Relaxed structures from a DFT study of B on Ga's site at the intrinsic stacking fault on (111) in GaN (F-43m)

They can include metastable forms and reference structures, such as a clean host or a free molecule. Learned potentials proposed many of the starting structures, and made any amorphous part.

A guest at one site (BGa95N96), relaxed in r2SCAN:
192
Lattice="9.543 -5.5097 0 0 11.0193 0 0 0 20.7713" pbc="T T T"
Ga 7.949 -2.752 -0.002
Ga 4.776 2.757 -0.002
Ga 1.591 8.261 -0.002
N 7.949 -2.752 1.946
N 0.019 0.011 1.893
N 3.163 0.011 1.893
N 6.359 0.005 1.942
N 9.542 -0.005 1.942
N 1.591 2.733 1.893
N 4.776 2.757 1.946
N 7.959 2.756 1.942
N 3.183 5.505 1.942
N 6.366 5.514 1.942
N 1.591 8.26 1.946
N 4.766 8.266 1.942
Ga 6.359 -3.669 2.593
Ga 1.591 -0.916 2.574
Ga 4.757 -0.909 2.569
Ga 7.948 -0.917 2.593
Ga 0.002 1.836 2.574
Ga 3.18 1.836 2.574
Ga 6.366 1.841 2.593
Ga 1.591 4.575 2.569
Ga 4.777 4.593 2.593
Ga 7.968 4.6 2.569
Ga 0.002 7.341 2.593
Ga 3.18 7.341 2.593
N 6.36 -3.671 4.544
N 1.591 -0.916 4.529
N 4.764 -0.913 4.527
N 7.95 -0.917 4.544
N 0.002 1.836 4.529
N 3.18 1.836 4.529
N 6.365 1.839 4.544
N 1.591 4.583 4.527
N 4.775 4.593 4.544
N 7.961 4.596 4.527
N 0.001 7.344 4.544
N 3.181 7.344 4.544
Ga 7.954 -4.589 5.185
Ga 3.179 -1.836 5.185
Ga 6.356 -1.832 5.186
Ga 1.591 0.919 5.183
Ga 4.771 0.92 5.185
Ga 7.953 0.919 5.195
Ga 0 3.671 5.185
Ga 3.182 3.671 5.185
Ga 6.369 3.677 5.186
Ga 1.591 6.421 5.186
Ga 4.772 6.428 5.195
Ga 0.003 9.183 5.185
N 7.954 -4.591 7.139
N 3.181 -1.836 7.139
N 6.36 -1.835 7.139
N 1.591 0.919 7.137
N 4.771 0.919 7.139
N 7.953 0.919 7.147
N 0.001 3.673 7.139
N 3.181 3.673 7.139
N 6.365 3.675 7.139
N 1.591 6.425 7.139
N 4.772 6.428 7.147
N 0.001 9.184 7.139
Ga 4.771 -2.753 7.794
Ga 7.952 -2.754 7.79
Ga 0.001 0.001 7.792
Ga 3.181 0.001 7.792
Ga 6.361 0 7.794
Ga 1.591 2.755 7.792
Ga 4.773 2.756 7.79
Ga 7.954 2.757 7.794
Ga 0.001 5.509 7.794
Ga 3.181 5.509 7.794
Ga 6.364 5.51 7.794
Ga 1.591 8.264 7.79
N 4.773 -2.753 9.746
N 7.955 -2.755 9.742
N 0.001 0 9.743
N 3.181 0 9.743
N 6.362 -0.002 9.746
N 1.591 2.755 9.743
N 4.77 2.754 9.742
N 7.952 2.757 9.746
N 0.003 5.51 9.746
N 3.179 5.51 9.746
N 6.363 5.508 9.746
N 1.591 8.267 9.742
Ga 7.954 -4.591 10.395
Ga 3.181 -1.836 10.395
Ga 6.367 -1.839 10.397
Ga 1.591 0.919 10.394
Ga 4.771 0.919 10.395
Ga 7.953 0.919 10.39
Ga 0.001 3.673 10.395
Ga 3.181 3.673 10.395
Ga 6.358 3.671 10.397
Ga 1.591 6.433 10.397
Ga 4.772 6.428 10.39
Ga 0.001 9.184 10.395
N 3.184 -1.835 12.347
N 1.591 0.919 12.345
N 4.772 0.916 12.347
N 7.953 0.919 12.339
N 0.003 3.675 12.347
N 3.179 3.675 12.347
N 9.541 3.674 12.347
N 4.772 6.428 12.339
N 7.952 6.425 12.347
N 6.375 -1.844 12.351
N 6.35 3.666 12.351
N 1.591 6.443 12.351
Ga 4.778 -2.757 12.988
Ga 7.968 -2.763 13.01
Ga 0.001 0.001 12.995
Ga 3.181 0.001 12.995
Ga 6.367 -0.003 12.988
Ga 4.757 2.747 13.01
Ga 1.591 2.755 12.995
Ga 7.947 2.753 12.988
Ga 0.001 5.516 12.988
Ga 3.181 5.516 12.988
Ga 6.358 5.506 12.988
Ga 1.591 8.282 13.01
N 4.785 -2.759 14.939
N 3.185 -0.002 14.944
N 6.373 -0.009 14.938
N 1.591 2.76 14.944
N 7.94 2.751 14.939
N 0.003 5.523 14.938
N 3.179 5.523 14.938
N 6.352 5.501 14.938
N 9.54 5.508 14.944
N 7.989 -2.775 14.975
N 4.736 2.734 14.975
N 1.591 8.306 14.975
Ga 1.591 -0.864 15.643
Ga 4.779 -0.922 15.582
Ga 7.968 -0.925 15.589
Ga 0.047 1.81 15.643
Ga 3.134 1.81 15.643
Ga 6.349 1.827 15.589
Ga 9.542 1.853 15.589
Ga 1.591 4.6 15.582
Ga 4.757 4.585 15.589
Ga 7.946 4.587 15.582
Ga 6.376 7.337 15.589
Ga 3.183 7.363 15.589
N 6.404 -3.689 17.538
N 4.778 -0.922 17.529
N 7.988 -0.946 17.538
N 6.321 1.821 17.538
N 1.591 4.599 17.529
N 4.737 4.564 17.538
N 7.947 4.588 17.529
N 0.007 7.39 17.538
N 3.175 7.39 17.538
N 1.591 -0.656 17.624
N 0.228 1.706 17.624
N 2.954 1.706 17.624
Ga 8.026 -4.601 18.18
Ga 3.154 -1.768 18.18
Ga 6.372 -1.842 18.176
B 1.591 0.919 18.179
Ga 4.699 0.908 18.18
Ga 7.953 0.919 18.175
Ga 0.046 3.615 18.18
Ga 3.136 3.615 18.18
Ga 6.353 3.668 18.176
Ga 1.591 6.44 18.176
Ga 4.772 6.428 18.175
Ga 0.028 9.252 18.18
N 1.591 0.919 19.841
N 7.958 -4.586 20.121
N 6.359 -1.834 20.123
N 9.542 -1.843 20.121
N 4.767 0.923 20.121
N 7.953 0.919 20.12
N 3.183 3.667 20.121
N 6.366 3.675 20.123
N 1.591 6.424 20.123
N 4.772 6.428 20.12
N 0.007 9.185 20.121
N 3.175 9.185 20.121
Ga 0.033 0.019 20.697
Ga 3.149 0.019 20.697
Ga 1.591 2.717 20.697
Ga 4.766 -2.752 20.764
Ga 6.357 0.004 20.764
Ga 7.959 2.758 20.764
Ga 0 5.503 20.764
Ga 3.182 5.503 20.764
Ga 6.368 5.514 20.764

A guest at one site (BGa95N96), relaxed in r2SCAN:
192
Lattice="9.543 -5.5097 0 0 11.0193 0 0 0 20.7713" pbc="T T T"
Ga 4.781 -2.759 0.002
Ga 7.998 -2.812 0.006
B 0 0.001 0.005
Ga 3.107 -0.009 0.006
Ga 6.362 0.001 0.001
Ga 1.545 2.698 0.006
Ga 4.761 2.75 0.002
Ga 7.98 2.825 0.006
Ga 0 5.522 0.002
Ga 3.181 5.511 0.001
Ga 6.435 5.5 0.006
Ga 1.563 8.334 0.006
N 0 0.001 1.668
N 4.768 -2.752 1.949
N 7.951 -2.76 1.947
N 3.176 0.006 1.947
N 6.362 0.001 1.946
N 1.592 2.75 1.947
N 4.775 2.758 1.949
N 7.959 2.758 1.947
N 0 5.507 1.949
N 3.181 5.511 1.946
N 6.366 5.515 1.947
N 1.584 8.267 1.947
Ga 1.557 -0.898 2.523
Ga 0 1.8 2.523
Ga 7.985 4.612 2.523
Ga 6.358 -3.67 2.595
Ga 4.766 -0.913 2.59
Ga 7.952 -0.924 2.59
Ga 3.185 1.84 2.595
Ga 6.368 1.841 2.59
Ga 1.591 4.586 2.59
Ga 4.777 4.596 2.59
Ga 0 7.343 2.595
Ga 3.175 7.35 2.59
N 6.358 -3.67 4.543
N 1.572 -0.906 4.491
N 4.768 -0.913 4.54
N 7.951 -0.922 4.54
N 0 1.816 4.49
N 3.184 1.84 4.543
N 6.367 1.839 4.54
N 1.592 4.587 4.54
N 4.775 4.597 4.54
N 7.971 4.603 4.49
N 0 7.343 4.543
N 3.176 7.349 4.54
Ga 7.954 -4.591 5.171
Ga 3.166 -1.827 5.167
Ga 6.357 -1.834 5.19
Ga 1.588 0.918 5.171
Ga 4.775 0.923 5.19
Ga 7.954 0.915 5.19
Ga 0 3.657 5.167
Ga 3.186 3.676 5.19
Ga 6.377 3.683 5.167
Ga 1.589 6.424 5.19
Ga 4.768 6.433 5.19
Ga 0 9.186 5.171
N 7.954 -4.591 7.126
N 3.173 -1.831 7.124
N 6.36 -1.835 7.14
N 1.589 0.919 7.126
N 4.773 0.921 7.14
N 7.953 0.917 7.14
N 0 3.665 7.124
N 3.183 3.675 7.14
N 6.37 3.679 7.124
N 1.59 6.427 7.14
N 4.77 6.431 7.14
N 0 9.186 7.126
Ga 7.952 -2.756 7.784
Ga 4.765 -2.75 7.784
Ga 0 0.001 7.783
Ga 3.179 0.003 7.784
Ga 6.362 0.001 7.792
Ga 1.591 2.754 7.784
Ga 4.778 2.76 7.784
Ga 7.955 2.757 7.784
Ga 0 5.503 7.784
Ga 3.181 5.511 7.792
Ga 6.364 5.513 7.784
Ga 1.588 8.266 7.784
N 4.769 -2.752 9.736
N 7.953 -2.755 9.736
N 0 0.001 9.735
N 3.18 0.001 9.736
N 6.362 0.001 9.741
N 1.59 2.755 9.736
N 4.774 2.758 9.736
N 7.953 2.757 9.736
N 0 5.508 9.736
N 3.181 5.511 9.741
N 6.363 5.511 9.736
N 1.59 8.267 9.736
Ga 7.953 -4.59 10.387
Ga 3.18 -1.835 10.39
Ga 6.362 -1.837 10.386
Ga 1.59 0.919 10.387
Ga 4.77 0.92 10.386
Ga 7.954 0.92 10.386
Ga 0 3.674 10.39
Ga 3.181 3.673 10.386
Ga 6.363 3.675 10.39
Ga 1.589 6.429 10.386
Ga 4.772 6.43 10.386
Ga 0 9.185 10.387
N 7.953 -4.59 12.339
N 3.183 -1.837 12.343
N 6.363 -1.837 12.337
N 1.59 0.919 12.339
N 4.77 0.919 12.337
N 7.953 0.921 12.337
N 0 3.677 12.343
N 3.18 3.673 12.337
N 6.359 3.673 12.343
N 1.59 6.431 12.337
N 4.773 6.429 12.337
N 0 9.184 12.339
Ga 4.776 -2.756 12.99
Ga 7.952 -2.754 12.989
Ga 0 0.001 12.988
Ga 3.181 0.001 12.989
Ga 6.362 0.001 12.981
Ga 1.59 2.756 12.989
Ga 4.767 2.753 12.99
Ga 7.952 2.756 12.989
Ga 0 5.516 12.99
Ga 3.181 5.511 12.981
Ga 6.362 5.511 12.989
Ga 1.59 8.266 12.989
N 4.784 -2.761 14.946
N 7.954 -2.752 14.942
N 0 0.001 14.941
N 3.182 -0.002 14.942
N 6.362 0.001 14.932
N 4.759 2.749 14.946
N 1.588 2.758 14.942
N 7.949 2.757 14.942
N 0 5.525 14.946
N 3.181 5.511 14.932
N 6.361 5.508 14.942
N 1.593 8.266 14.942
Ga 6.376 -3.68 15.607
Ga 1.59 -0.917 15.593
Ga 4.776 -0.921 15.585
Ga 7.953 -0.911 15.585
Ga 0 1.837 15.593
Ga 3.166 1.829 15.607
Ga 6.356 1.835 15.585
Ga 1.59 4.599 15.585
Ga 4.766 4.589 15.585
Ga 7.953 4.593 15.593
Ga 3.187 7.345 15.585
Ga 0 7.364 15.607
N 1.594 -0.919 17.542
N 4.782 -0.926 17.536
N 7.955 -0.903 17.536
N 0 1.842 17.542
N 6.349 1.833 17.536
N 1.588 4.606 17.536
N 4.761 4.583 17.536
N 7.948 4.59 17.542
N 3.194 7.343 17.536
N 6.398 -3.693 17.572
N 3.145 1.817 17.572
N 0 7.389 17.572
Ga 7.999 -4.617 18.24
Ga 3.189 -1.84 18.179
Ga 6.377 -1.842 18.187
Ga 1.543 0.892 18.24
Ga 4.758 0.91 18.187
Ga 7.951 0.936 18.187
Ga 0 3.683 18.179
Ga 3.166 3.667 18.187
Ga 6.354 3.67 18.179
Ga 1.592 6.445 18.187
Ga 4.785 6.42 18.187
Ga 0 9.238 18.241
N 6.397 -1.863 20.135
N 3.187 -1.839 20.126
N 4.73 0.903 20.135
N 7.959 0.963 20.135
N 3.146 3.647 20.135
N 0 3.682 20.126
N 6.355 3.671 20.126
N 4.813 6.413 20.135
N 1.584 6.473 20.135
N 8.18 -4.721 20.222
N 1.363 0.788 20.222
N 0 9.446 20.222
